Relaxed structures from a DFT study of one Cr atom on free-standing monolayer 1H-MoTe2 with O in place of one Te of the upper face

They can include metastable forms and reference structures, such as a clean host or a free molecule. Learned potentials proposed many of the starting structures, and made any amorphous part.

A slab (CrMo21OTe41, net moment 4 μB), relaxed in r2SCAN+rVV10:
64
Lattice="15.928 3.0653 0 -10.6187 12.2614 0 0 0 18" pbc="T T F"
Te -10.567 12.236 6.581
Te -1.817 3.05 6.922
Te 1.769 3.052 6.887
Te 5.306 3.076 6.929
Te 8.836 3.088 6.937
Te 12.4 3.142 6.939
Te -0.01 6.143 6.906
Te 3.526 6.127 6.947
Te -3.555 6.156 6.926
Te 10.582 6.163 6.922
Te -5.306 9.214 6.917
Te -1.767 9.216 6.944
Te 1.775 9.217 6.944
Te 5.302 9.192 6.934
Te -7.073 12.284 6.894
Te -3.54 12.286 6.946
Te 0 12.295 6.916
Te 3.557 12.283 6.914
Te 7.071 12.258 6.913
Te 7.064 6.137 6.961
Te 8.837 9.213 6.952
Mo 1.638 0.936 8.598
Mo 14.426 3.966 8.593
Mo 5.331 13.466 8.61
Mo 5.282 1.046 8.725
Mo 0 4.079 8.674
Mo 3.52 4.054 8.721
Mo 7.061 4.08 8.747
Mo 10.573 4.151 8.729
Mo -5.312 7.191 8.733
Mo -1.771 7.15 8.723
Mo 1.748 7.154 8.727
Mo 5.289 7.161 8.746
Mo 8.836 7.171 8.748
Mo 12.322 7.187 8.719
Mo -7.09 10.246 8.696
Mo -3.554 10.237 8.729
Mo 3.567 10.244 8.726
Mo 7.049 10.231 8.729
Mo 0.008 10.26 8.728
Mo -1.758 13.309 8.734
Mo 1.783 13.315 8.694
O 0.057 0.012 9.658
Te -1.749 2.967 10.424
Te 12.522 3.136 10.435
Te 1.702 2.959 10.457
Te 5.281 3.064 10.54
Te 8.856 3.082 10.542
Te -3.543 6.145 10.527
Te -0.012 6.094 10.508
Te 3.505 6.107 10.519
Te 7.063 6.136 10.537
Te -5.331 9.234 10.522
Te -1.766 9.211 10.51
Te 1.774 9.218 10.513
Te 5.298 9.208 10.543
Te 8.836 9.232 10.527
Te -7.196 12.288 10.475
Te -3.553 12.285 10.517
Te 0.029 12.308 10.52
Te 7.045 12.35 10.487
Te 3.581 12.368 10.482
Te 10.609 6.158 10.55
Cr 5.326 14.483 11.419

A slab (CrMo21OTe41, net moment 4 μB), relaxed in r2SCAN+rVV10:
64
Lattice="15.928 3.0653 0 -10.6187 12.2614 0 0 0 18" pbc="T T F"
Te 5.253 15.291 6.579
Te -1.78 3.046 6.886
Te 1.81 3.029 6.92
Te 5.343 3.082 6.921
Te 12.38 3.077 6.896
Te -3.542 6.128 6.939
Te 0.008 6.125 6.904
Te 3.55 6.131 6.932
Te 10.608 6.137 6.93
Te -5.312 9.208 6.915
Te -1.77 9.198 6.942
Te 1.775 9.189 6.942
Te 5.309 9.189 6.93
Te 3.542 12.246 6.909
Te -7.091 12.315 6.933
Te -3.529 12.268 6.927
Te -0.003 12.259 6.916
Te 7.053 12.274 6.914
Te 8.861 3.069 6.95
Te 7.082 6.137 6.96
Te 8.835 9.211 6.953
Mo 1.505 0.881 8.591
Mo 14.288 3.996 8.597
Mo 5.279 13.457 8.609
Mo 5.355 1.066 8.723
Mo -0.005 4.063 8.672
Mo 3.596 4.093 8.721
Mo 7.092 4.086 8.748
Mo 10.646 4.102 8.727
Mo -1.754 7.136 8.721
Mo 1.768 7.13 8.726
Mo 12.392 7.123 8.715
Mo -5.312 7.175 8.73
Mo 5.298 7.164 8.745
Mo 8.858 7.161 8.744
Mo -7.096 10.232 8.693
Mo -3.556 10.229 8.727
Mo 0.011 10.231 8.728
Mo 3.56 10.216 8.725
Mo 7.04 10.242 8.73
Mo -1.754 13.273 8.733
Mo 1.78 13.294 8.695
O 15.869 3.069 9.654
Te 1.737 2.941 10.426
Te -7.206 12.313 10.433
Te -1.717 2.958 10.453
Te 5.32 3.068 10.547
Te 8.885 3.064 10.526
Te 12.508 3.08 10.473
Te -3.531 6.115 10.509
Te 0.003 6.075 10.507
Te 3.529 6.111 10.534
Te 7.082 6.138 10.536
Te 10.638 6.133 10.535
Te -5.337 9.226 10.517
Te -1.769 9.191 10.508
Te 1.775 9.19 10.515
Te 5.304 9.204 10.546
Te 8.838 9.228 10.522
Te -3.542 12.266 10.532
Te 0.025 12.274 10.521
Te 3.568 12.334 10.488
Te 7.028 12.365 10.484
Cr 5.278 14.477 11.421

A slab (CrMo21OTe41, net moment 4 μB), relaxed in r2SCAN+rVV10:
64
Lattice="15.928 3.0653 0 -10.6187 12.2614 0 0 0 18" pbc="T T F"
Cr 3.346 14.197 6.132
Te 0.023 0.015 7.806
Te 1.793 3.036 8.231
Te -1.773 3.056 8.202
Te 12.391 3.107 8.2
Te 0.006 6.131 8.232
Te 10.597 6.149 8.248
Te -5.307 9.197 8.228
Te 3.569 12.246 8.198
Te -7.09 12.292 8.227
Te -0.008 12.263 8.215
Te 7.062 12.265 8.204
Te 5.323 3.075 8.258
Te 8.849 3.079 8.266
Te -3.541 6.127 8.255
Te 3.541 6.117 8.276
Te 7.077 6.131 8.285
Te -1.768 9.197 8.257
Te 1.777 9.186 8.258
Te 5.308 9.171 8.251
Te 8.837 9.206 8.265
Te -3.545 12.271 8.26
Mo 1.592 0.916 9.942
Mo 14.351 3.985 9.884
Mo 5.309 13.505 9.884
Mo 5.292 1.043 10.046
Mo 0.003 4.063 9.999
Mo -1.758 7.138 10.042
Mo 12.388 7.124 10.03
Mo -5.314 7.168 10.046
Mo -7.097 10.231 9.996
Mo -3.555 10.219 10.043
Mo 0.013 10.237 10.038
Mo 3.565 10.214 10.047
Mo 7.044 10.241 10.036
Mo -1.751 13.287 10.045
Mo 1.791 13.299 9.974
Mo 3.546 4.053 10.054
Mo 7.083 4.082 10.074
Mo 10.632 4.117 10.051
Mo 1.759 7.14 10.056
Mo 5.304 7.152 10.074
Mo 8.85 7.167 10.069
O 0.001 0.003 10.836
Te -1.718 2.937 11.76
Te 1.717 2.945 11.789
Te 12.532 3.083 11.754
Te -3.534 6.111 11.828
Te -0.004 6.083 11.834
Te -5.347 9.22 11.829
Te -1.765 9.199 11.827
Te 1.78 9.21 11.838
Te 8.828 9.24 11.842
Te -7.197 12.274 11.785
Te -3.549 12.267 11.834
Te 0.052 12.291 11.819
Te 3.619 12.375 11.753
Te 6.987 12.382 11.76
Te 5.303 3.053 11.867
Te 8.886 3.064 11.852
Te 3.52 6.101 11.854
Te 7.083 6.133 11.868
Te 10.635 6.137 11.857
Te 5.306 9.214 11.861

A slab (CrMo21OTe41), relaxed in r2SCAN+rVV10:
64
Lattice="15.928 3.0653 0 -10.6187 12.2614 0 0 0 18" pbc="T T F"
Te 12.261 3.03 7.109
Te -1.783 3.22 7.108
Te 8.785 3.071 7.208
Te 15.811 3.144 7.237
Te 7.045 6.142 7.236
Te 10.608 6.146 7.234
Te -3.542 6.194 7.199
Te -5.289 9.214 7.216
Te -1.744 9.221 7.232
Te 8.84 9.211 7.214
Te -7.083 12.27 7.221
Te -3.541 12.272 7.223
Te 7.084 12.273 7.221
Te 1.751 2.988 7.292
Te 5.269 3.075 7.261
Te 3.524 6.115 7.271
Te 0.025 6.153 7.269
Te 1.805 9.227 7.267
Te 5.293 9.21 7.272
Te 0.014 12.27 7.26
Te 3.613 12.327 7.288
Mo 13.875 4.27 8.846
Mo 10.575 4.047 8.99
Mo -0.029 4.074 9.038
Mo 7.056 4.099 9.037
Mo -3.514 4.162 8.985
Mo -5.312 7.168 9.011
Mo -1.782 7.185 9.029
Mo 8.822 7.174 9.013
Mo -7.061 10.223 9.012
Mo -3.522 10.235 9.024
Mo 0.016 10.223 9.049
Mo 7.098 10.234 9.032
Mo -5.309 13.272 9.034
Mo -1.791 13.307 9.025
Mo 1.787 13.341 9.034
Mo 1.767 0.872 9.059
Mo 3.5 4.068 9.074
Mo 5.295 7.15 9.058
Mo 1.791 7.182 9.065
Mo 3.553 10.271 9.074
Mo 5.448 13.372 9.055
O -10.028 11.924 10.278
Te 1.707 2.952 10.836
Te -1.803 3.134 10.843
Te 5.296 3.056 10.838
Te 8.823 3.078 10.828
Te 12.338 3.085 10.841
Te -0.004 6.146 10.82
Te 7.081 6.14 10.836
Te 10.624 6.14 10.752
Te -3.552 6.165 10.818
Te -5.297 9.206 10.811
Te -1.764 9.215 10.836
Te 5.325 9.216 10.841
Te 8.861 9.201 10.82
Te -3.531 12.267 10.83
Te 0.004 12.288 10.812
Te 7.141 12.258 10.846
Te 3.622 12.385 10.834
Cr 15.069 3.597 10.892
Te 3.53 6.122 10.865
Te 1.788 9.234 10.863
Te -7.039 12.225 10.85

A slab (CrMo21OTe41), relaxed in r2SCAN+rVV10:
64
Lattice="15.928 3.0653 0 -10.6187 12.2614 0 0 0 18" pbc="T T F"
Te 0.001 0.051 6.966
Te 12.196 2.967 7.139
Te -6.898 12.156 7.134
Te 0.012 6.232 7.234
Te -1.828 3.015 7.348
Te 5.31 3.06 7.302
Te 8.806 3.058 7.33
Te -3.521 6.119 7.325
Te 10.581 6.129 7.313
Te 3.529 6.153 7.344
Te -5.271 9.136 7.284
Te -1.772 9.184 7.337
Te 1.797 9.224 7.348
Te 5.31 9.219 7.326
Te 8.839 9.198 7.348
Te -3.518 12.244 7.323
Te -0.036 12.209 7.284
Te 3.568 12.308 7.311
Te 7.048 12.297 7.316
Te 1.823 3.023 7.35
Te 7.046 6.136 7.352
Mo 1.995 0.687 8.951
Cr -0.003 1.943 8.952
Mo 13.927 3.754 8.952
Mo 5.305 13.561 9.006
Mo 3.602 4.095 9.121
Mo 7.044 4.065 9.128
Mo 10.624 4.066 9.093
Mo 0.001 4.379 9.126
Mo -5.283 7.144 9.123
Mo -1.741 7.141 9.133
Mo 8.833 7.135 9.132
Mo 1.745 7.172 9.139
Mo 5.284 7.19 9.14
Mo 12.319 7.154 9.114
Mo -7.012 10.21 9.061
Mo -3.559 10.196 9.113
Mo -0.003 10.22 9.124
Mo 3.575 10.275 9.121
Mo 7.056 10.252 9.118
Mo -5.333 13.263 9.089
Mo -1.754 13.263 9.112
Mo 1.703 13.281 9.064
O 0.004 0.141 9.878
Te -1.767 2.922 10.76
Te 1.759 2.923 10.763
Te 3.606 12.423 10.842
Te 7.014 12.408 10.83
Te 5.294 3.029 10.931
Te 12.343 2.993 10.945
Te 8.846 3.056 10.897
Te -3.526 6.108 10.925
Te 3.523 6.131 10.927
Te 7.053 6.127 10.922
Te 10.607 6.104 10.921
Te -5.317 9.173 10.915
Te -1.781 9.2 10.914
Te 1.8 9.247 10.915
Te 5.31 9.246 10.936
Te 8.834 9.216 10.906
Te -7.041 12.18 10.944
Te 0.003 12.249 10.918
Te -3.547 12.256 10.891
Te 0.007 6.225 11.034

A slab (CrMo21OTe41), relaxed in r2SCAN+rVV10:
64
Lattice="15.928 3.0653 0 -10.6187 12.2614 0 0 0 18" pbc="T T F"
Te -10.501 12.247 6.967
Te 0.023 6.295 7.249
Te -6.95 12.209 7.184
Te -0.134 12.22 7.242
Te 7.243 12.173 7.16
Te 5.255 3.088 7.334
Te 12.222 3.051 7.28
Te -3.511 6.165 7.339
Te 10.609 6.151 7.318
Te -5.239 9.179 7.294
Te 5.301 9.24 7.343
Te -3.568 12.289 7.344
Te 1.706 3.023 7.413
Te 8.781 3.069 7.373
Te -1.777 3.175 7.37
Te 7.053 6.137 7.377
Te 3.517 6.159 7.377
Te -1.772 9.23 7.358
Te 8.872 9.176 7.374
Te 1.785 9.286 7.354
Te 3.57 12.415 7.374
Mo 1.909 0.722 9.002
Mo 5.713 13.342 8.972
Mo 3.622 14.757 8.963
Mo 5.245 1.032 9.122
Cr -0.407 1.734 9.074
Mo 3.516 4.082 9.143
Mo 10.541 4.159 9.14
Mo -0.034 4.402 9.11
Mo -5.27 7.191 9.133
Mo -1.729 7.192 9.143
Mo 1.745 7.236 9.146
Mo 12.292 7.218 9.146
Mo -7.026 10.201 9.065
Mo -3.563 10.249 9.134
Mo -0.009 10.285 9.147
Mo 3.563 10.306 9.131
Mo 7.08 10.287 9.114
Mo -1.797 13.248 9.148
Mo 1.443 13.246 9.108
Mo 7.006 4.073 9.16
Mo 8.858 7.127 9.156
Mo 5.298 7.211 9.156
O -10.453 12.174 9.942
Te 1.636 2.907 10.772
Te 3.622 12.522 10.76
Te -1.751 3.112 10.878
Te 8.81 3.065 10.931
Te 12.382 3.102 10.867
Te 3.505 6.148 10.926
Te 7.052 6.141 10.944
Te -3.52 6.17 10.944
Te -5.299 9.209 10.928
Te -1.782 9.236 10.928
Te 8.853 9.218 10.902
Te 1.799 9.299 10.932
Te 5.309 9.282 10.931
Te -3.599 12.286 10.931
Te 5.233 3.057 10.956
Te 10.619 6.145 10.982
Te 0.019 6.262 11.019
Te -7.088 12.196 10.956
Te -0.096 12.248 11.033
Te 7.158 12.314 10.955

A slab (CrMo21OTe41), relaxed in r2SCAN+rVV10:
64
Lattice="15.928 3.0653 0 -10.6187 12.2614 0 0 0 18" pbc="T T F"
Te -1.786 3.621 6.751
Te 5.287 15.301 7.187
Te 1.808 3.02 7.311
Te 10.573 6.112 7.344
Te -3.583 6.267 7.327
Te 0.076 6.301 7.298
Te 7.15 12.211 7.298
Te -7.074 12.253 7.349
Te 5.309 3.075 7.377
Te 8.841 3.058 7.429
Te 7.07 6.144 7.408
Te 3.557 6.175 7.388
Te -5.289 9.238 7.371
Te 5.299 9.232 7.431
Te 8.839 9.217 7.388
Te -1.752 9.269 7.377
Te 1.808 9.286 7.422
Te -3.539 12.292 7.411
Te -0.012 12.275 7.411
Te 12.405 3.098 7.579
Te 3.572 12.344 7.573
Cr 14.296 4.811 8.355
Mo -0.036 4.144 8.942
Mo -3.499 4.103 8.991
Mo 1.705 0.909 9.092
Mo 3.52 4.097 9.142
Mo -1.749 7.193 9.117
Mo 5.267 1.029 9.179
Mo 7.055 4.085 9.198
Mo 10.545 4.144 9.245
Mo -5.328 7.201 9.173
Mo 1.796 7.213 9.184
Mo 5.32 7.174 9.208
Mo 8.868 7.18 9.173
Mo -7.08 10.214 9.162
Mo -3.536 10.24 9.19
Mo -0.001 10.243 9.22
Mo 7.092 10.258 9.202
Mo -1.775 13.274 9.236
Mo 5.613 13.316 9.17
Mo 3.563 10.233 9.257
Mo 1.61 13.266 9.315
Mo 14.371 2.913 9.701
O -10.31 12.038 10.241
Te -1.734 2.861 10.664
Te 1.656 3.012 10.816
Te -3.504 6.091 10.872
Te -0.006 6.078 10.876
Te 10.693 6.214 10.929
Te 5.248 3.076 10.97
Te 8.784 3.075 11.022
Te 3.526 6.122 10.974
Te 7.101 6.146 10.982
Te -5.304 9.218 10.982
Te -1.779 9.171 10.975
Te 1.774 9.216 11.028
Te 5.337 9.211 11.024
Te 8.867 9.211 10.983
Te -7.16 12.269 10.953
Te -3.592 12.272 10.995
Te 3.66 12.396 10.962
Te -0.085 12.202 11.103
Te 7.169 12.267 11.063
Te 12.17 2.992 11.249

A slab (CrMo21OTe41), relaxed in r2SCAN+rVV10:
64
Lattice="15.928 3.0653 0 -10.6187 12.2614 0 0 0 18" pbc="T T F"
Te -10.575 12.23 6.966
Te 1.78 3.278 7.14
Te 3.356 12.153 7.136
Te -5.229 9.132 7.234
Te -1.744 3.013 7.312
Te 5.326 3.096 7.313
Te 8.854 3.069 7.349
Te 12.434 3.07 7.317
Te -3.53 6.09 7.348
Te 10.637 6.116 7.326
Te -0.029 6.184 7.284
Te 3.553 6.168 7.331
Te -1.781 9.2 7.337
Te 1.742 9.182 7.323
Te 5.302 9.195 7.302
Te 8.871 9.191 7.345
Te -3.56 12.248 7.325
Te 7.013 12.232 7.349
Te -7.094 12.335 7.347
Te -0.073 12.255 7.285
Te 7.098 6.153 7.352
Cr -8.936 11.288 8.946
Mo 1.595 1.386 8.954
Mo 14.401 3.947 9.007
Mo 4.905 13.25 8.953
Mo 5.345 1.078 9.115
Mo 0.031 4.144 9.065
Mo 3.517 4.089 9.093
Mo 7.07 4.106 9.133
Mo 10.659 4.086 9.118
Mo 1.742 7.146 9.112
Mo 12.418 7.09 9.121
Mo -5.281 7.161 9.139
Mo -1.768 7.151 9.125
Mo 5.307 7.191 9.129
Mo 8.892 7.152 9.141
Mo -6.83 10.068 9.124
Mo -3.567 10.195 9.133
Mo -0.011 10.242 9.114
Mo 3.531 10.244 9.089
Mo 7.052 10.157 9.121
Mo 1.728 13.225 9.062
Mo -1.792 13.261 9.123
O -10.499 12.183 9.878
Te -1.664 2.924 10.842
Te 12.547 3.046 10.831
Te -7.207 12.328 10.758
Te 6.958 12.339 10.761
Te 1.729 3.139 10.946
Te 5.291 3.086 10.921
Te 8.873 3.065 10.906
Te -3.513 6.076 10.915
Te -0.015 6.131 10.919
Te 3.532 6.135 10.897
Te 10.66 6.101 10.936
Te 7.088 6.152 10.922
Te -1.763 9.2 10.915
Te 1.766 9.201 10.892
Te 5.283 9.223 10.931
Te 8.855 9.208 10.927
Te -3.568 12.257 10.925
Te -0.018 12.275 10.916
Te 3.447 12.264 10.945
Te -5.235 9.14 11.034

A slab (CrMo21OTe41), relaxed in r2SCAN+rVV10:
64
Lattice="15.928 3.0653 0 -10.6187 12.2614 0 0 0 18" pbc="T T F"
Te 1.801 3.19 7.11
Te -6.938 12.193 7.108
Te 0.125 0.061 7.237
Te 5.326 3.066 7.234
Te 8.864 3.064 7.214
Te 12.394 3.054 7.221
Te 3.575 6.181 7.209
Te 7.103 6.154 7.237
Te -1.762 9.159 7.232
Te 1.779 9.191 7.224
Te -3.483 12.23 7.199
Te 0.005 12.233 7.216
Te 3.548 12.26 7.221
Te -1.752 2.969 7.286
Te -3.531 6.084 7.267
Te 0 6.112 7.261
Te 10.636 6.137 7.272
Te -5.302 9.161 7.269
Te 5.336 9.225 7.263
Te 8.841 9.217 7.272
Te 7.02 12.316 7.294
Mo 2.071 1.17 8.846
Mo 0.039 4.039 9.034
Mo 3.524 4.143 8.991
Mo 7.109 4.098 9.013
Mo 10.62 4.062 9.032
Mo -1.774 7.134 9.049
Mo 1.8 7.157 9.026
Mo 5.328 7.165 9.038
Mo -7.074 10.247 9.039
Mo -3.506 10.21 9.028
Mo 0.005 10.192 9.024
Mo 3.529 10.222 9.036
Mo -5.257 13.223 8.985
Mo -1.755 13.276 9.011
Mo 1.764 13.263 9.011
Mo 14.163 3.924 9.054
Mo -3.502 4.047 9.073
Mo -5.296 7.117 9.066
Mo 8.852 7.165 9.058
Mo 7.081 10.261 9.076
Mo 5.178 13.361 9.061
O 4.717 14.987 10.278
Te -1.707 2.932 10.833
Te 12.352 3.013 10.845
Te 1.809 3.09 10.84
Te 5.313 3.054 10.753
Te 8.845 3.051 10.82
Te 0.02 6.11 10.812
Te 3.561 6.144 10.83
Te 7.085 6.123 10.836
Te 10.627 6.105 10.84
Te -5.294 9.189 10.821
Te -1.757 9.179 10.836
Te 1.769 9.184 10.831
Te 5.306 9.211 10.839
Te 0.001 12.244 10.811
Te -6.997 12.252 10.844
Te -3.503 12.253 10.817
Te 7.011 12.373 10.837
Cr 0.899 0.456 10.892
Te -3.517 6.094 10.863
Te 8.845 9.208 10.865
Te 3.487 12.245 10.851

A slab (CrMo21OTe41), relaxed in r2SCAN+rVV10:
64
Lattice="15.928 3.0653 0 -10.6187 12.2614 0 0 0 18" pbc="T T F"
Te 12.303 3.008 7.113
Te -1.802 3.156 7.058
Te 1.788 3.156 7.05
Te -7.002 12.201 7.104
Te 5.292 3.067 7.235
Te 8.809 3.062 7.182
Te 10.621 6.142 7.248
Te -3.556 6.167 7.207
Te 3.555 6.164 7.213
Te 7.073 6.155 7.21
Te -1.755 9.199 7.214
Te 1.785 9.219 7.233
Te 8.834 9.23 7.229
Te -3.509 12.246 7.188
Te -0.001 6.123 7.271
Te -5.309 9.199 7.258
Te 5.311 9.227 7.27
Te 0.008 12.255 7.252
Te 3.606 12.326 7.335
Te 7.01 12.328 7.334
Te -0.003 0.093 7.395
Mo 2.017 1.216 8.854
Mo 13.91 4.281 8.861
Mo -0.002 3.962 8.985
Mo 10.588 4.031 8.98
Mo -3.464 4.124 8.992
Mo 3.456 4.105 8.988
Mo 7.085 4.11 9.001
Mo -5.312 7.138 9.037
Mo 5.317 7.148 9.034
Mo -1.807 7.169 9.021
Mo 1.802 7.168 9.023
Mo 8.825 7.183 9.015
Mo -3.502 10.233 9.019
Mo 0.001 10.197 9.036
Mo -7.079 10.252 9.041
Mo -5.292 13.229 8.977
Mo -1.799 13.3 9.008
Mo 1.765 13.313 9.041
Mo 3.523 10.226 9.066
Mo 7.098 10.23 9.065
Mo 5.308 13.374 9.235
Cr 0.01 0.789 10.281
Te 5.283 3.054 10.743
Te 10.638 6.121 10.744
Te 8.832 3.074 10.812
Te 12.393 3.1 10.793
Te -3.536 6.127 10.831
Te -0.003 6.08 10.752
Te 3.539 6.119 10.82
Te 7.086 6.128 10.824
Te -5.289 9.211 10.809
Te -1.766 9.193 10.837
Te 1.756 9.181 10.849
Te 5.311 9.196 10.84
Te 8.863 9.187 10.849
Te -7.092 12.296 10.792
Te -3.544 12.27 10.817
Te -0.025 12.273 10.806
Te -1.76 3.03 10.854
Te 1.744 3.023 10.86
Te 3.483 12.254 10.878
Te 7.134 12.255 10.878
O 5.31 14.558 10.95

A slab (CrMo21OTe41, net moment 4 μB), relaxed in r2SCAN+rVV10:
64
Lattice="15.928 3.0653 0 -10.6187 12.2614 0 0 0 18" pbc="T T F"
Te 5.253 15.288 6.585
Te -1.779 3.027 6.899
Te 1.808 3.016 6.918
Te 5.339 3.071 6.911
Te 8.856 3.057 6.941
Te 12.379 3.064 6.91
Te -3.541 6.11 6.939
Te 0.007 6.108 6.906
Te 3.548 6.123 6.927
Te 7.08 6.13 6.95
Te 10.607 6.133 6.928
Te -5.314 9.192 6.908
Te -1.771 9.181 6.939
Te 1.772 9.177 6.935
Te 5.308 9.183 6.924
Te 8.834 9.205 6.945
Te 0 12.246 6.918
Te 3.539 12.241 6.907
Te -7.089 12.299 6.918
Te -3.527 12.253 6.921
Te 7.045 12.266 6.899
Mo 1.529 0.869 8.591
Mo 14.294 3.977 8.61
Mo 5.284 13.447 8.608
Mo 5.35 1.052 8.711
Mo -0.001 4.048 8.679
Mo 3.593 4.082 8.714
Mo 7.089 4.078 8.737
Mo 10.629 4.097 8.718
Mo -1.756 7.12 8.721
Mo 1.767 7.121 8.723
Mo 12.391 7.109 8.719
Mo -5.313 7.16 8.725
Mo 5.299 7.156 8.736
Mo 8.851 7.157 8.737
Mo -7.104 10.219 8.679
Mo -3.557 10.214 8.72
Mo 0.008 10.215 8.726
Mo 3.555 10.207 8.715
Mo 7.043 10.242 8.722
Mo -1.756 13.262 8.729
Mo 1.778 13.277 8.704
O 5.286 15.305 9.649
Te 1.746 2.927 10.427
Te -7.192 12.293 10.425
Te -1.713 2.947 10.466
Te 5.318 3.055 10.536
Te 8.872 3.054 10.521
Te 12.472 3.06 10.495
Te -3.534 6.103 10.509
Te 0.006 6.067 10.508
Te 3.531 6.103 10.527
Te 7.079 6.13 10.528
Te 10.625 6.128 10.532
Te -5.348 9.216 10.508
Te -1.775 9.178 10.507
Te 1.777 9.18 10.512
Te 5.306 9.2 10.534
Te 8.831 9.225 10.518
Te -3.547 12.253 10.522
Te 0.018 12.256 10.521
Te 3.582 12.322 10.495
Te 7.007 12.368 10.468
Cr 4.557 14.887 11.415

A slab (CrMo21OTe41, net moment 4 μB), relaxed in r2SCAN+rVV10:
64
Lattice="15.928 3.0653 0 -10.6187 12.2614 0 0 0 18" pbc="T T F"
Cr 5.288 13.111 6.244
Te -0.016 0.098 7.683
Te -1.803 3.067 8.11
Te 1.774 3.062 8.111
Te 5.312 3.08 8.146
Te 12.381 3.111 8.098
Te -0.017 6.138 8.125
Te 10.591 6.148 8.142
Te -5.31 9.204 8.126
Te 1.75 9.186 8.147
Te 5.292 9.162 8.123
Te 3.489 12.235 8.102
Te 7.089 12.236 8.101
Te -7.099 12.302 8.095
Te -0.035 12.272 8.127
Te 8.845 3.077 8.169
Te -3.558 6.136 8.154
Te 3.522 6.122 8.162
Te 7.066 6.13 8.175
Te -1.782 9.203 8.159
Te 8.833 9.192 8.156
Te -3.563 12.274 8.158
Mo 1.583 0.928 9.798
Mo 14.317 3.998 9.798
Mo 5.291 13.517 9.755
Mo 5.263 1.047 9.932
Mo -0.015 4.072 9.891
Mo 3.53 4.061 9.939
Mo 10.642 4.118 9.935
Mo -1.775 7.144 9.943
Mo 1.74 7.144 9.946
Mo 12.365 7.138 9.934
Mo -5.334 7.174 9.942
Mo -3.568 10.222 9.945
Mo 0 10.24 9.939
Mo 3.555 10.191 9.925
Mo 7.025 10.199 9.929
Mo -7.094 10.263 9.889
Mo 1.747 13.333 9.891
Mo 7.069 4.085 9.965
Mo 5.286 7.156 9.958
Mo 8.841 7.16 9.962
Mo -1.78 13.284 9.951
O 15.913 3.071 10.7
Te 3.612 12.37 11.62
Te 6.965 12.377 11.623
Te 1.701 2.943 11.665
Te -1.737 2.954 11.663
Te 8.877 3.073 11.741
Te 12.515 3.094 11.671
Te -3.553 6.123 11.73
Te -0.018 6.088 11.73
Te 3.505 6.104 11.741
Te -5.367 9.23 11.726
Te -1.779 9.204 11.728
Te 1.771 9.21 11.731
Te 8.813 9.231 11.739
Te -7.232 12.287 11.669
Te -3.582 12.273 11.734
Te 0.025 12.293 11.728
Te 5.285 3.058 11.754
Te 7.064 6.135 11.756
Te 10.621 6.136 11.754
Te 5.288 9.207 11.754

A slab (CrMo21OTe41, net moment 2 μB), relaxed in r2SCAN+rVV10:
64
Lattice="15.928 3.0653 0 -10.6187 12.2614 0 0 0 18" pbc="T T F"
Te -10.559 12.226 6.66
Te -7.048 12.265 6.948
Te -1.828 3.032 7.048
Te 1.767 3.031 6.976
Te 5.298 3.066 7.008
Te 8.827 3.078 7.012
Te -3.554 6.14 6.997
Te -0.007 6.12 6.995
Te 3.522 6.109 7.034
Te 7.054 6.124 7.043
Te 10.567 6.156 7.002
Te -5.292 9.194 6.976
Te -1.761 9.191 7.021
Te 1.779 9.204 7.024
Te 5.299 9.182 7.011
Te 8.84 9.198 7.025
Te 7.085 12.234 6.953
Te -3.523 12.272 7.019
Te 0.011 12.281 6.995
Te 3.563 12.271 6.974
Te 12.398 3.144 7.058
Mo 1.682 0.896 8.671
Mo 14.465 3.929 8.703
Mo -7.083 10.223 8.743
Mo 5.363 13.42 8.672
Mo 5.292 1.026 8.794
Mo 3.515 4.033 8.809
Mo 0.012 4.068 8.773
Mo 7.051 4.061 8.827
Mo 10.526 4.159 8.821
Mo -1.774 7.125 8.805
Mo 1.749 7.145 8.812
Mo -5.305 7.18 8.803
Mo 5.283 7.153 8.826
Mo 8.826 7.162 8.829
Mo 12.279 7.2 8.811
Mo -3.551 10.218 8.797
Mo 0.009 10.242 8.805
Mo 3.568 10.246 8.803
Mo 7.056 10.233 8.798
Mo -1.746 13.301 8.812
Mo 1.798 13.284 8.774
O -10.472 12.175 9.715
Te 1.703 2.913 10.546
Te -1.772 3.004 10.518
Te 12.464 3.106 10.516
Te -7.16 12.25 10.538
Te 7.041 12.343 10.536
Te 3.633 12.375 10.543
Te 5.278 3.039 10.618
Te 8.832 3.064 10.633
Te -0.007 6.092 10.597
Te 3.505 6.094 10.602
Te 7.051 6.124 10.615
Te -3.555 6.152 10.619
Te 10.575 6.162 10.644
Te -5.338 9.225 10.585
Te -1.767 9.195 10.584
Te 1.783 9.216 10.592
Te 5.303 9.211 10.611
Te 8.832 9.234 10.597
Te -3.543 12.265 10.587
Te 0.039 12.287 10.597
Cr 15.131 3.567 11.34
